Relaxed surfaces of AlZr6N4 (Cmcm)

Miller indices refer to the conventional cell with roughly a = 3.3 Å, b = 11.1 Å, c = 17.4 Å. A slab's termination, or an adsorbate's site, needn't be the most stable one. Unless it was free, the lattice is the bulk crystal's, which may come from another functional.

A (130) slab (8 Al, 32 N and 48 Zr atoms), relaxed in RPBE:
88
Lattice="7.4984 0 0 0 17.415 0 0 0 25.0195" pbc="T T F"
Al 1.186 4.354 7.363
Zr 6.599 2.469 7.896
Zr 3.998 4.354 7.884
Zr 6.599 6.238 7.896
N 4.449 2.092 8.126
N 4.449 6.616 8.126
N 7.491 0.665 8.597
Zr 2.315 1.46 8.57
Zr 2.315 7.248 8.57
N 7.491 8.043 8.597
Zr 5.245 0.03 9.01
Zr 5.245 8.678 9.01
N 2.972 9.328 9.062
N 2.972 16.795 9.062
Zr 0.638 9.993 9.362
N 5.978 10.823 9.371
N 5.978 15.3 9.371
Zr 0.638 16.13 9.362
Al 1.641 13.061 9.604
Zr 3.807 11.25 9.694
Zr 6.394 13.061 9.686
Zr 3.807 14.873 9.694
Al 6.637 4.354 9.961
Zr 1.866 4.354 10.217
Zr 4.475 2.636 10.406
Zr 4.475 6.071 10.406
N 2.272 2.087 10.662
N 2.272 6.62 10.662
Zr 0.017 1.521 10.902
Zr 0.017 7.186 10.902
N 5.278 0.643 11.105
N 5.278 8.064 11.105
Zr 2.995 0.02 11.354
Zr 2.995 8.688 11.354
N 0.715 9.355 11.418
N 0.715 16.767 11.418
Zr 5.957 10.166 11.716
Zr 5.957 15.956 11.716
N 3.73 10.806 11.864
N 3.73 15.317 11.864
Zr 1.55 11.37 12.173
Zr 1.55 14.752 12.173
Zr 4.153 13.061 12.295
Al 6.857 13.061 12.409
Al 4.404 4.354 12.61
Zr 7.108 4.354 12.724
Zr 2.213 2.663 12.846
Zr 2.213 6.045 12.846
N 0.032 2.098 13.155
N 0.032 6.609 13.155
Zr 5.304 1.459 13.303
Zr 5.304 7.249 13.303
N 3.048 0.648 13.601
N 3.048 8.06 13.601
Zr 0.767 8.727 13.666
Zr 0.767 17.395 13.666
N 5.983 9.351 13.914
N 5.983 16.772 13.914
Zr 3.745 10.229 14.118
Zr 3.745 15.894 14.118
N 1.49 10.795 14.358
N 1.49 15.328 14.358
Zr 6.785 11.344 14.614
Zr 6.785 14.779 14.614
Zr 1.896 13.061 14.803
Al 4.624 13.061 15.058
Zr 7.454 2.542 15.325
Zr 4.867 4.354 15.333
Zr 7.454 6.165 15.325
Al 2.122 4.354 15.416
N 5.283 2.115 15.648
N 5.283 6.592 15.648
Zr 3.124 1.285 15.657
Zr 3.124 7.422 15.657
N 0.79 0.62 15.958
N 0.79 8.087 15.958
Zr 6.016 8.737 16.009
Zr 6.016 17.385 16.009
N 3.77 9.372 16.422
Zr 1.448 10.167 16.45
Zr 1.448 15.955 16.45
N 3.77 16.75 16.422
N 6.812 10.799 16.893
N 6.812 15.323 16.893
Zr 4.662 11.177 17.123
Zr 7.263 13.061 17.136
Zr 4.662 14.946 17.123
Al 2.576 13.061 17.657

A (130) slab with H added as an adsorbate (8 Al, 1 H, 32 N and 48 Zr atoms), relaxed in RPBE with the first 45 atoms held:
89
Lattice="7.4984 0 0 0 17.415 0 0 0 25.0195" pbc="T T F"
Al 1.186 4.354 6.113
Zr 6.599 2.469 6.646
Zr 3.998 4.354 6.634
Zr 6.599 6.238 6.646
N 4.449 2.092 6.876
N 4.449 6.616 6.876
N 7.491 0.665 7.347
Zr 2.315 1.46 7.32
Zr 2.315 7.248 7.32
N 7.491 8.043 7.347
Zr 5.245 0.03 7.76
Zr 5.245 8.678 7.76
N 2.972 9.328 7.812
N 2.972 16.795 7.812
Zr 0.638 9.993 8.112
N 5.978 10.823 8.121
N 5.978 15.3 8.121
Zr 0.638 16.13 8.112
Zr 3.807 11.25 8.444
Al 1.641 13.061 8.354
Zr 6.394 13.061 8.436
Zr 3.807 14.873 8.444
Al 6.637 4.354 8.711
Zr 1.866 4.354 8.967
Zr 4.475 2.636 9.156
Zr 4.475 6.071 9.156
N 2.272 2.087 9.412
N 2.272 6.62 9.412
Zr 0.017 1.521 9.652
Zr 0.017 7.186 9.652
N 5.278 0.643 9.855
N 5.278 8.064 9.855
Zr 2.995 0.02 10.104
Zr 2.995 8.688 10.104
N 0.715 9.355 10.168
N 0.715 16.767 10.168
Zr 5.957 10.166 10.466
Zr 5.957 15.956 10.466
N 3.73 10.806 10.614
N 3.73 15.317 10.614
Zr 1.55 11.37 10.923
Zr 1.55 14.752 10.923
Zr 4.153 13.061 11.045
Al 6.857 13.061 11.159
Al 4.404 4.354 11.36
Zr 7.108 4.354 11.483
Zr 2.213 2.662 11.6
Zr 2.213 6.045 11.6
N 0.032 2.098 11.913
N 0.032 6.61 11.913
Zr 5.305 1.454 12.057
Zr 5.305 7.253 12.057
N 3.046 0.644 12.357
N 3.046 8.064 12.357
Zr 0.764 8.727 12.42
Zr 0.764 17.396 12.42
N 5.98 9.359 12.67
N 5.98 16.763 12.67
Zr 3.748 10.234 12.872
Zr 3.748 15.888 12.872
N 1.495 10.799 13.11
N 1.495 15.324 13.11
Zr 6.794 11.347 13.362
Zr 6.794 14.776 13.361
Zr 1.909 13.061 13.528
Al 4.629 13.061 13.757
Zr 7.449 2.533 14.086
Zr 4.862 4.354 14.084
Zr 7.45 6.175 14.086
Al 2.115 4.354 14.166
Zr 3.127 1.264 14.416
N 5.282 2.105 14.399
N 5.282 6.603 14.399
Zr 3.127 7.443 14.416
N 0.788 0.613 14.713
N 0.789 8.095 14.713
Zr 6.006 8.766 14.77
Zr 6.006 17.356 14.77
N 3.77 9.393 15.182
Zr 1.465 10.183 15.203
Zr 1.465 15.94 15.203
N 3.77 16.729 15.182
N 6.814 10.805 15.622
N 6.814 15.318 15.622
Zr 4.667 11.248 15.875
Zr 7.252 13.062 15.911
Zr 4.667 14.874 15.876
Al 2.507 13.061 16.367
H 5.447 13.06 16.904

A (130) slab with H added as an adsorbate (8 Al, 1 H, 32 N and 48 Zr atoms), relaxed in RPBE with the first 45 atoms held:
89
Lattice="7.4984 0 0 0 17.415 0 0 0 25.0195" pbc="T T F"
Al 1.186 4.354 6.113
Zr 6.599 2.469 6.646
Zr 3.998 4.354 6.634
Zr 6.599 6.238 6.646
N 4.449 2.092 6.876
N 4.449 6.616 6.876
N 7.491 0.665 7.347
Zr 2.315 1.46 7.32
Zr 2.315 7.248 7.32
N 7.491 8.043 7.347
Zr 5.245 0.03 7.76
Zr 5.245 8.678 7.76
N 2.972 9.328 7.812
N 2.972 16.795 7.812
Zr 0.638 9.993 8.112
N 5.978 10.823 8.121
N 5.978 15.3 8.121
Zr 0.638 16.13 8.112
Zr 3.807 11.25 8.444
Al 1.641 13.061 8.354
Zr 6.394 13.061 8.436
Zr 3.807 14.873 8.444
Al 6.637 4.354 8.711
Zr 1.866 4.354 8.967
Zr 4.475 2.636 9.156
Zr 4.475 6.071 9.156
N 2.272 2.087 9.412
N 2.272 6.62 9.412
Zr 0.017 1.521 9.652
Zr 0.017 7.186 9.652
N 5.278 0.643 9.855
N 5.278 8.064 9.855
Zr 2.995 0.02 10.104
Zr 2.995 8.688 10.104
N 0.715 9.355 10.168
N 0.715 16.767 10.168
Zr 5.957 10.166 10.466
Zr 5.957 15.956 10.466
N 3.73 10.806 10.614
N 3.73 15.317 10.614
Zr 1.55 11.37 10.923
Zr 1.55 14.752 10.923
Zr 4.153 13.061 11.045
Al 6.857 13.061 11.159
Al 4.404 4.354 11.36
Zr 7.107 4.354 11.474
Zr 2.209 2.66 11.591
Zr 2.209 6.048 11.591
N 0.038 2.104 11.926
N 0.038 6.604 11.926
Zr 5.317 1.469 12.049
Zr 5.318 7.238 12.05
N 3.052 0.654 12.354
N 3.052 8.053 12.354
Zr 0.764 8.728 12.417
Zr 0.764 17.394 12.417
N 5.983 9.341 12.664
N 5.983 16.782 12.664
Zr 3.744 10.229 12.868
Zr 3.744 15.894 12.868
N 1.49 10.795 13.111
N 1.49 15.327 13.111
Zr 6.785 11.348 13.361
Zr 6.785 14.775 13.361
Zr 1.892 13.061 13.556
Al 4.621 13.061 13.805
Zr 7.453 2.574 14.11
Al 2.162 4.354 14.101
Zr 4.898 4.352 14.079
Zr 7.452 6.133 14.111
Zr 3.126 1.291 14.397
N 5.267 2.082 14.368
N 5.267 6.627 14.368
Zr 3.127 7.415 14.397
N 0.779 0.622 14.704
N 0.779 8.085 14.704
Zr 6.02 8.741 14.754
Zr 6.02 17.382 14.754
H 6.771 4.354 15.061
N 3.767 9.374 15.17
Zr 1.442 10.162 15.2
Zr 1.441 15.96 15.2
N 3.767 16.749 15.17
N 6.81 10.797 15.645
N 6.81 15.326 15.645
Zr 4.66 11.178 15.868
Zr 7.267 13.061 15.884
Zr 4.661 14.945 15.869
Al 2.576 13.062 16.412

A (130) slab with OH added as an adsorbate (8 Al, 1 H, 32 N, 1 O and 48 Zr atoms), relaxed in RPBE with the first 45 atoms held:
90
Lattice="7.4984 0 0 0 17.415 0 0 0 25.0195" pbc="T T F"
Al 1.186 4.354 6.113
Zr 6.599 2.469 6.646
Zr 3.998 4.354 6.634
Zr 6.599 6.238 6.646
N 4.449 2.092 6.876
N 4.449 6.616 6.876
N 7.491 0.665 7.347
Zr 2.315 1.46 7.32
Zr 2.315 7.248 7.32
N 7.491 8.043 7.347
Zr 5.245 0.03 7.76
Zr 5.245 8.678 7.76
N 2.972 9.328 7.812
N 2.972 16.795 7.812
Zr 0.638 9.993 8.112
N 5.978 10.823 8.121
N 5.978 15.3 8.121
Zr 0.638 16.13 8.112
Zr 3.807 11.25 8.444
Al 1.641 13.061 8.354
Zr 6.394 13.061 8.436
Zr 3.807 14.873 8.444
Al 6.637 4.354 8.711
Zr 1.866 4.354 8.967
Zr 4.475 2.636 9.156
Zr 4.475 6.071 9.156
N 2.272 2.087 9.412
N 2.272 6.62 9.412
Zr 0.017 1.521 9.652
Zr 0.017 7.186 9.652
N 5.278 0.643 9.855
N 5.278 8.064 9.855
Zr 2.995 0.02 10.104
Zr 2.995 8.688 10.104
N 0.715 9.355 10.168
N 0.715 16.767 10.168
Zr 5.957 10.166 10.466
Zr 5.957 15.956 10.466
N 3.73 10.806 10.614
N 3.73 15.317 10.614
Zr 1.55 11.37 10.923
Zr 1.55 14.752 10.923
Zr 4.153 13.061 11.045
Al 6.857 13.061 11.159
Al 4.404 4.354 11.36
Zr 7.109 4.354 11.482
Zr 2.213 2.662 11.601
Zr 2.213 6.046 11.601
N 0.033 2.098 11.913
N 0.033 6.61 11.913
Zr 5.306 1.452 12.058
Zr 5.306 7.255 12.058
N 3.047 0.642 12.36
N 3.047 8.066 12.36
Zr 0.766 8.729 12.421
Zr 0.766 17.393 12.421
N 5.979 9.361 12.67
N 5.979 16.761 12.67
Zr 3.746 10.237 12.872
Zr 3.746 15.885 12.872
N 1.486 10.801 13.106
N 1.486 15.321 13.106
Zr 6.782 11.357 13.363
Zr 6.782 14.765 13.363
Zr 1.894 13.061 13.505
Al 4.612 13.061 13.774
Zr 7.453 2.533 14.085
Zr 4.865 4.354 14.086
Zr 7.453 6.175 14.085
Al 2.118 4.354 14.166
Zr 3.13 1.262 14.42
N 5.285 2.108 14.405
N 5.285 6.6 14.404
Zr 3.13 7.446 14.42
N 0.789 0.609 14.708
N 0.789 8.098 14.708
Zr 6.007 8.762 14.764
Zr 6.007 17.361 14.764
N 3.777 9.402 15.188
Zr 1.467 10.193 15.203
Zr 1.467 15.929 15.203
N 3.777 16.72 15.188
N 6.813 10.796 15.602
N 6.813 15.326 15.602
Zr 4.664 11.24 15.893
Zr 7.243 13.061 15.945
Zr 4.664 14.882 15.893
Al 2.458 13.061 16.324
O 5.541 13.062 17.335
H 5.415 13.062 18.294

A (130) slab with OH added as an adsorbate (8 Al, 1 H, 32 N, 1 O and 48 Zr atoms), relaxed in RPBE with the first 45 atoms held:
90
Lattice="7.4984 0 0 0 17.415 0 0 0 25.0195" pbc="T T F"
Al 1.186 4.354 6.113
Zr 6.599 2.469 6.646
Zr 3.998 4.354 6.634
Zr 6.599 6.238 6.646
N 4.449 2.092 6.876
N 4.449 6.616 6.876
N 7.491 0.665 7.347
Zr 2.315 1.46 7.32
Zr 2.315 7.248 7.32
N 7.491 8.043 7.347
Zr 5.245 0.03 7.76
Zr 5.245 8.678 7.76
N 2.972 9.328 7.812
N 2.972 16.795 7.812
Zr 0.638 9.993 8.112
N 5.978 10.823 8.121
N 5.978 15.3 8.121
Zr 0.638 16.13 8.112
Zr 3.807 11.25 8.444
Al 1.641 13.061 8.354
Zr 6.394 13.061 8.436
Zr 3.807 14.873 8.444
Al 6.637 4.354 8.711
Zr 1.866 4.354 8.967
Zr 4.475 2.636 9.156
Zr 4.475 6.071 9.156
N 2.272 2.087 9.412
N 2.272 6.62 9.412
Zr 0.017 1.521 9.652
Zr 0.017 7.186 9.652
N 5.278 0.643 9.855
N 5.278 8.064 9.855
Zr 2.995 0.02 10.104
Zr 2.995 8.688 10.104
N 0.715 9.355 10.168
N 0.715 16.767 10.168
Zr 5.957 10.166 10.466
Zr 5.957 15.956 10.466
N 3.73 10.806 10.614
N 3.73 15.317 10.614
Zr 1.55 11.37 10.923
Zr 1.55 14.752 10.923
Zr 4.153 13.061 11.045
Al 6.857 13.061 11.159
Al 4.404 4.354 11.36
Zr 7.108 4.354 11.498
Zr 2.206 2.653 11.588
Zr 2.206 6.055 11.588
N 0.038 2.102 11.936
N 0.039 6.606 11.935
Zr 5.323 1.466 12.044
Zr 5.324 7.242 12.044
N 3.057 0.651 12.35
N 3.057 8.056 12.351
Zr 0.765 8.729 12.419
Zr 0.764 17.394 12.419
N 5.983 9.346 12.66
N 5.983 16.776 12.66
Zr 3.746 10.236 12.868
Zr 3.746 15.887 12.868
N 1.49 10.797 13.109
N 1.49 15.326 13.109
Zr 6.787 11.352 13.361
Zr 6.787 14.771 13.361
Zr 1.891 13.061 13.558
Al 4.619 13.061 13.801
Al 2.204 4.354 14.045
Zr 7.468 2.565 14.14
Zr 4.922 4.354 14.089
Zr 7.468 6.142 14.14
N 5.267 2.055 14.341
N 5.267 6.653 14.341
Zr 3.127 1.285 14.392
Zr 3.127 7.423 14.392
N 0.783 0.625 14.715
N 0.783 8.082 14.715
Zr 6.025 8.752 14.747
Zr 6.025 17.371 14.747
N 3.771 9.38 15.168
Zr 1.442 10.168 15.201
Zr 1.442 15.955 15.201
N 3.771 16.743 15.168
O 6.69 4.353 15.49
N 6.813 10.801 15.649
N 6.813 15.321 15.649
Zr 4.661 11.183 15.868
Zr 7.271 13.061 15.887
Zr 4.662 14.94 15.868
Al 2.576 13.061 16.416
H 6.694 4.351 16.459

A (130) slab with OH added as an adsorbate (8 Al, 1 H, 32 N, 1 O and 48 Zr atoms), relaxed in RPBE with the first 45 atoms held:
90
Lattice="7.4984 0 0 0 17.415 0 0 0 25.0195" pbc="T T F"
Al 1.186 4.354 6.113
Zr 6.599 2.469 6.646
Zr 3.998 4.354 6.634
Zr 6.599 6.238 6.646
N 4.449 2.092 6.876
N 4.449 6.616 6.876
N 7.491 0.665 7.347
Zr 2.315 1.46 7.32
Zr 2.315 7.248 7.32
N 7.491 8.043 7.347
Zr 5.245 0.03 7.76
Zr 5.245 8.678 7.76
N 2.972 9.328 7.812
N 2.972 16.795 7.812
Zr 0.638 9.993 8.112
N 5.978 10.823 8.121
N 5.978 15.3 8.121
Zr 0.638 16.13 8.112
Zr 3.807 11.25 8.444
Al 1.641 13.061 8.354
Zr 6.394 13.061 8.436
Zr 3.807 14.873 8.444
Al 6.637 4.354 8.711
Zr 1.866 4.354 8.967
Zr 4.475 2.636 9.156
Zr 4.475 6.071 9.156
N 2.272 2.087 9.412
N 2.272 6.62 9.412
Zr 0.017 1.521 9.652
Zr 0.017 7.186 9.652
N 5.278 0.643 9.855
N 5.278 8.064 9.855
Zr 2.995 0.02 10.104
Zr 2.995 8.688 10.104
N 0.715 9.355 10.168
N 0.715 16.767 10.168
Zr 5.957 10.166 10.466
Zr 5.957 15.956 10.466
N 3.73 10.806 10.614
N 3.73 15.317 10.614
Zr 1.55 11.37 10.923
Zr 1.55 14.752 10.923
Zr 4.153 13.061 11.045
Al 6.857 13.061 11.159
Al 4.404 4.354 11.36
Zr 7.107 4.35 11.473
Zr 2.212 2.658 11.601
Zr 2.212 6.042 11.601
N 0.03 2.095 11.908
N 0.029 6.608 11.902
Zr 5.302 7.25 12.05
Zr 5.304 1.448 12.055
N 3.043 8.064 12.349
N 3.045 0.649 12.352
Zr 0.758 8.733 12.415
Zr 0.76 17.386 12.422
N 5.976 9.352 12.662
N 5.966 16.759 12.671
Zr 3.747 10.229 12.869
Zr 3.729 15.913 12.871
N 1.48 10.794 13.106
N 1.495 15.305 13.108
Zr 6.765 11.359 13.376
Zr 6.789 14.767 13.354
Zr 1.887 13.049 13.507
Al 4.608 13.089 13.904
Zr 7.448 2.535 14.076
Zr 4.862 4.358 14.084
Zr 7.451 6.165 14.071
Al 2.116 4.354 14.168
Zr 3.13 1.271 14.413
N 5.277 2.107 14.398
N 5.279 6.589 14.396
Zr 3.115 7.414 14.403
N 0.779 0.615 14.709
N 0.781 8.088 14.708
Zr 6.009 8.732 14.757
Zr 6.007 17.368 14.759
N 3.779 16.74 15.148
N 3.76 9.364 15.175
Zr 1.436 10.169 15.192
Zr 1.436 15.941 15.185
N 6.803 10.802 15.646
N 6.806 15.327 15.592
Zr 4.654 11.145 15.895
Zr 7.234 13.075 15.886
Zr 4.665 15.049 16.211
Al 2.553 13.036 16.318
O 4.709 15.533 18.129
H 4.479 15.302 19.036

A (130) slab with AlN2Zr6 beyond the crystal's formula (10 Al, 38 N and 60 Zr atoms), relaxed in r2SCAN:
108
Lattice="7.4276 0 0 0 17.3175 0 0 0 27.3701" pbc="T T F"
Al 1.202 4.304 7.313
Zr 6.549 2.47 7.866
Zr 3.969 4.332 7.853
Zr 6.575 6.149 7.864
N 4.421 2.09 8.115
N 4.42 6.553 8.093
Zr 2.293 1.469 8.522
Zr 2.288 7.176 8.504
N 0.003 0.682 8.598
N 0.017 7.976 8.561
Zr 5.185 8.525 8.937
Zr 5.203 0.049 8.981
N 2.949 9.245 8.983
N 2.934 16.728 9.016
Zr 0.789 9.87 9.305
N 5.921 15.271 9.334
Zr 0.651 16.074 9.347
Zr 3.783 11.157 9.633
Al 1.652 12.924 9.636
Zr 3.748 14.834 9.643
Zr 6.345 13.169 9.706
Al 6.579 4.314 9.931
Zr 1.858 4.329 10.151
Zr 4.434 2.625 10.379
Zr 4.441 6.037 10.365
N 2.247 2.066 10.601
N 2.253 6.577 10.593
Zr 0.007 7.175 10.836
Zr 0.005 1.519 10.857
N 5.234 0.649 11.085
N 5.245 7.99 11.095
Zr 2.974 0.015 11.288
Zr 2.991 8.659 11.267
N 0.723 9.299 11.422
N 0.722 16.699 11.436
Zr 5.917 10.068 11.713
Zr 5.908 15.853 11.689
N 3.727 10.721 11.838
N 3.684 15.254 11.832
Zr 1.547 11.279 12.098
Zr 4.145 12.974 12.114
Zr 1.524 14.667 12.101
Al 6.806 12.969 12.416
Al 4.314 4.334 12.564
Zr 7.025 4.332 12.655
Zr 2.175 2.601 12.768
Zr 2.167 6.08 12.759
N 0.013 2.07 13.084
N 0.004 6.585 13.073
Zr 5.238 1.468 13.311
Zr 5.246 7.209 13.297
N 3.008 0.639 13.5
N 3.018 8.01 13.512
Zr 0.761 0 13.685
Zr 0.761 8.659 13.685
N 5.932 9.308 13.858
N 5.942 16.679 13.87
Zr 3.704 10.109 14.073
Zr 3.711 15.85 14.059
N 1.518 10.733 14.297
N 1.509 15.248 14.286
Zr 6.783 11.237 14.611
Zr 6.775 14.716 14.602
Zr 1.925 12.986 14.715
Al 4.636 12.984 14.806
Al 2.144 4.349 14.954
Zr 7.426 2.651 15.269
Zr 4.805 4.344 15.256
Zr 7.403 6.038 15.272
N 5.265 2.064 15.538
N 5.223 6.596 15.532
Zr 3.042 1.464 15.681
Zr 3.033 7.25 15.657
N 0.8 0.618 15.934
N 0.8 8.018 15.948
Zr 5.959 8.658 16.103
Zr 5.976 17.303 16.082
N 3.705 9.327 16.275
N 3.716 16.669 16.285
Zr 1.515 10.142 16.534
Zr 1.517 15.798 16.513
N 6.697 10.741 16.777
N 6.703 15.252 16.769
Zr 4.509 11.281 17.005
Zr 4.516 14.692 16.992
Zr 7.092 12.989 17.219
Al 2.371 13.004 17.439
Zr 5.202 2.484 17.727
Zr 2.605 4.149 17.664
Al 7.298 4.393 17.734
Zr 5.167 6.16 17.737
Zr 0.871 1.244 18.023
N 3.028 2.047 18.036
Zr 0.733 7.447 18.065
N 6.016 0.589 18.354
N 6 8.072 18.387
Zr 3.764 8.792 18.433
Zr 3.747 17.268 18.389
N 1.505 9.341 18.809
Zr 6.657 15.848 18.848
N 1.519 16.636 18.772
Zr 6.662 10.141 18.866
N 4.53 10.765 19.277
N 4.529 15.228 19.255
Zr 2.375 11.169 19.506
Zr 4.981 12.985 19.517
Zr 2.4 14.847 19.504
Al 0.32 13.013 20.057

A (130) slab with AlN2Zr6 beyond the crystal's formula (10 Al, 38 N and 60 Zr atoms), relaxed in r2SCAN:
108
Lattice="7.4276 0 0 0 17.3175 0 0 0 27.3701" pbc="T T F"
Al 1.204 4.344 7.355
Zr 3.995 4.327 7.848
Zr 6.552 6.215 7.847
Zr 6.571 2.469 7.873
N 4.434 2.084 8.116
N 4.442 6.583 8.133
Zr 2.306 1.451 8.525
Zr 2.374 7.156 8.494
N 0.023 0.671 8.59
Zr 5.219 0.038 8.983
Zr 5.149 8.646 8.981
N 2.952 9.25 9.008
N 2.96 16.718 9.03
N 5.923 10.745 9.337
Zr 0.639 16.04 9.343
Zr 0.657 10.049 9.35
N 5.933 15.233 9.357
Al 1.629 12.972 9.578
Zr 3.774 14.805 9.649
Zr 3.774 11.192 9.651
Zr 6.335 12.999 9.716
Al 6.6 4.348 9.904
Zr 1.883 4.339 10.162
Zr 4.455 2.625 10.374
Zr 4.462 6.053 10.375
N 2.258 2.057 10.593
N 2.261 6.599 10.603
Zr 0.016 1.505 10.855
Zr 0.011 7.15 10.862
N 5.239 0.642 11.081
N 5.206 8.012 11.114
Zr 2.979 0.006 11.29
Zr 2.956 8.666 11.262
N 0.723 9.281 11.424
N 0.725 16.685 11.425
Zr 5.934 10.093 11.648
Zr 5.912 15.862 11.693
N 3.708 10.732 11.834
N 3.699 15.245 11.83
Zr 1.537 11.303 12.086
Zr 1.536 14.669 12.113
Zr 4.134 12.984 12.154
Al 6.799 12.991 12.426
Al 4.319 4.339 12.545
Zr 7.028 4.331 12.648
Zr 2.183 2.6 12.761
Zr 2.184 6.079 12.78
N 0.017 2.065 13.077
N 0.009 6.586 13.067
Zr 5.237 1.466 13.305
Zr 5.249 7.225 13.307
N 3.01 0.638 13.5
N 3.012 8.008 13.497
Zr 0.761 0 13.685
Zr 0.761 8.659 13.685
N 5.938 9.309 13.873
N 5.94 16.68 13.87
Zr 3.701 10.093 14.063
Zr 3.713 15.852 14.065
N 1.513 10.732 14.303
N 1.506 15.252 14.293
Zr 6.766 11.239 14.591
Zr 6.767 14.718 14.609
Zr 1.922 12.987 14.722
Al 4.631 12.979 14.825
Al 2.151 4.326 14.944
Zr 4.816 4.334 15.216
Zr 7.413 2.649 15.257
Zr 7.413 6.015 15.284
N 5.251 2.072 15.54
N 5.242 6.586 15.536
Zr 3.037 1.455 15.677
Zr 3.016 7.224 15.722
N 0.798 0.633 15.945
N 0.799 8.037 15.946
Zr 5.994 8.651 16.108
Zr 5.971 17.311 16.08
N 3.743 9.305 16.256
N 3.711 16.675 16.289
Zr 1.511 10.167 16.508
Zr 1.506 15.813 16.515
N 6.688 10.719 16.767
N 6.692 15.26 16.777
Zr 4.488 11.265 16.995
Zr 4.495 14.692 16.996
Zr 7.067 12.978 17.208
Al 2.35 12.97 17.466
Zr 5.176 2.512 17.721
Zr 2.615 4.318 17.654
Zr 5.176 6.125 17.719
Al 7.321 4.345 17.792
Zr 0.883 1.278 18.027
N 3.017 2.085 18.013
N 3.027 6.572 18.033
Zr 0.865 7.268 18.02
N 5.99 0.6 18.34
N 5.998 8.068 18.362
Zr 3.801 8.671 18.389
Zr 3.73 17.28 18.387
Zr 6.643 15.866 18.845
N 1.499 16.646 18.78
Zr 6.576 10.162 18.876
N 4.508 10.734 19.237
N 4.516 15.234 19.254
Zr 2.398 11.102 19.523
Zr 4.954 12.991 19.522
Zr 2.379 14.849 19.497
Al 0.318 12.974 20.015

A (130) slab with N8Zr12 beyond the crystal's formula (8 Al, 40 N and 60 Zr atoms), relaxed in r2SCAN:
108
Lattice="7.4276 0 0 0 17.3175 0 0 0 26.9274" pbc="T T F"
Zr 6.924 4.329 7.623
Zr 2.142 2.564 7.704
Zr 2.142 6.095 7.704
N 0.03 2.077 7.902
N 0.03 6.581 7.902
Zr 5.295 1.372 8.328
Zr 5.295 7.286 8.328
N 3.026 0.696 8.355
N 3.026 7.962 8.355
Zr 0.812 0.06 8.759
Zr 0.812 8.598 8.759
N 5.961 9.269 8.813
N 5.961 16.707 8.813
Zr 3.621 9.945 9.127
N 1.503 10.747 9.138
N 1.503 15.23 9.138
Zr 3.621 16.031 9.127
Zr 6.782 11.171 9.424
Al 4.643 12.988 9.356
Zr 6.782 14.805 9.424
Zr 1.918 12.988 9.529
Al 2.091 4.329 9.786
Zr 4.788 4.329 9.752
Zr 7.391 2.624 10.155
Zr 7.391 6.034 10.155
N 5.214 2.059 10.359
N 5.214 6.6 10.359
Zr 2.984 1.497 10.629
Zr 2.984 7.162 10.629
N 0.789 0.645 10.869
N 0.789 8.014 10.869
Zr 5.97 0.005 11.075
Zr 5.97 8.653 11.075
N 3.707 9.293 11.215
N 3.707 16.684 11.215
Zr 1.474 10.114 11.479
Zr 1.474 15.862 11.479
N 6.693 10.729 11.606
N 6.693 15.248 11.606
Zr 4.531 11.301 11.884
Zr 7.122 12.988 11.908
Zr 4.531 14.676 11.884
Al 2.365 12.988 12.238
Al 7.308 4.329 12.341
Zr 5.153 2.607 12.507
Zr 2.572 4.329 12.473
Zr 5.153 6.052 12.507
N 2.997 2.068 12.856
N 2.997 6.591 12.856
Zr 0.785 1.469 13.084
Zr 0.785 7.189 13.084
N 5.987 0.644 13.28
N 5.987 8.015 13.28
Zr 3.744 0 13.464
Zr 3.744 8.659 13.464
N 1.502 9.302 13.647
N 1.502 16.674 13.647
Zr 6.703 10.128 13.843
Zr 6.703 15.848 13.843
N 4.492 10.727 14.071
N 4.492 15.249 14.071
Zr 2.336 11.266 14.42
Zr 2.336 14.71 14.42
Zr 4.917 12.988 14.454
Al 0.181 12.988 14.587
Al 5.123 4.329 14.69
Zr 2.957 2.642 15.043
Zr 0.367 4.329 15.019
Zr 2.957 6.017 15.043
N 0.795 2.07 15.321
N 0.795 6.589 15.321
Zr 6.015 1.456 15.449
Zr 6.015 7.203 15.449
N 3.782 0.634 15.712
N 3.782 8.025 15.712
Zr 1.519 8.664 15.852
Zr 1.519 17.312 15.852
N 6.699 9.304 16.059
N 6.699 16.673 16.059
Zr 4.505 10.156 16.298
Zr 4.505 15.821 16.298
N 2.275 10.718 16.568
N 2.275 15.258 16.568
Zr 0.098 11.283 16.773
Zr 0.098 14.693 16.773
Al 5.398 12.988 17.141
Zr 2.701 12.988 17.175
Zr 5.57 4.329 17.398
Zr 0.707 2.512 17.504
Zr 0.707 6.147 17.504
Al 2.846 4.329 17.572
Zr 3.868 1.286 17.8
N 5.985 2.088 17.79
N 5.985 6.571 17.79
Zr 3.868 7.373 17.8
N 1.528 0.61 18.114
N 1.528 8.048 18.114
Zr 6.677 8.719 18.169
Zr 6.677 17.257 18.169
N 4.463 9.355 18.572
Zr 2.194 10.031 18.599
Zr 2.194 15.945 18.599
N 4.463 16.621 18.572
N 0.031 10.736 19.026
N 0.031 15.24 19.026
Zr 5.346 11.223 19.224
Zr 5.346 14.754 19.224
Zr 0.565 12.988 19.304
